Relaxed point defects in YSbTeCa (P4/mmm)

Each is one defect in a periodic cell, named by the atoms that it adds and removes. Nearby atoms may have rearranged, and its site needn't be the most stable one. Unless it was free, the lattice is the bulk crystal's, which may come from another functional.

One interstitial H atom (Ca8HSb8Te8Y8), relaxed in r2SCAN+rVV10 with the lattice free:
33
Lattice="-8.8427 0.0112 -6.2891 0 8.7778 6.2735 0 8.8001 -6.3047" pbc="T T T"
Ca -6.661 6.601 -9.459
Ca -6.661 10.969 -9.459
Y -4.446 4.404 -6.312
Sb -6.661 6.607 -6.32
Sb -2.262 6.568 -6.309
Y -0.131 8.749 -6.289
Y -4.45 8.794 -6.303
Sb -6.661 10.989 -6.346
Sb -2.256 10.999 -6.315
Y -4.463 13.194 -6.324
H -6.661 3.764 -5.674
Ca -6.661 10.994 -3.255
Ca -2.239 2.195 -3.154
Te -4.463 4.379 -3.171
Te -0.027 4.39 -3.16
Ca -6.661 6.595 -3.159
Ca -2.249 6.58 -3.164
Te -4.452 8.792 -3.151
Te -0.039 8.778 -3.162
Ca -2.24 10.984 -3.17
Te -4.452 13.179 -3.176
Te -0.017 13.168 -3.187
Ca -2.23 15.369 -3.179
Te -4.44 17.566 -3.178
Sb -6.661 10.829 -0.111
Y -0.033 4.393 -0.023
Sb -6.661 6.622 -0.016
Sb -2.217 6.556 -0.02
Y -4.348 8.738 0
Y -0.029 8.783 -0.014
Sb -2.224 10.988 -0.026
Y -0.017 13.183 -0.035
Te -0.027 8.781 3.138
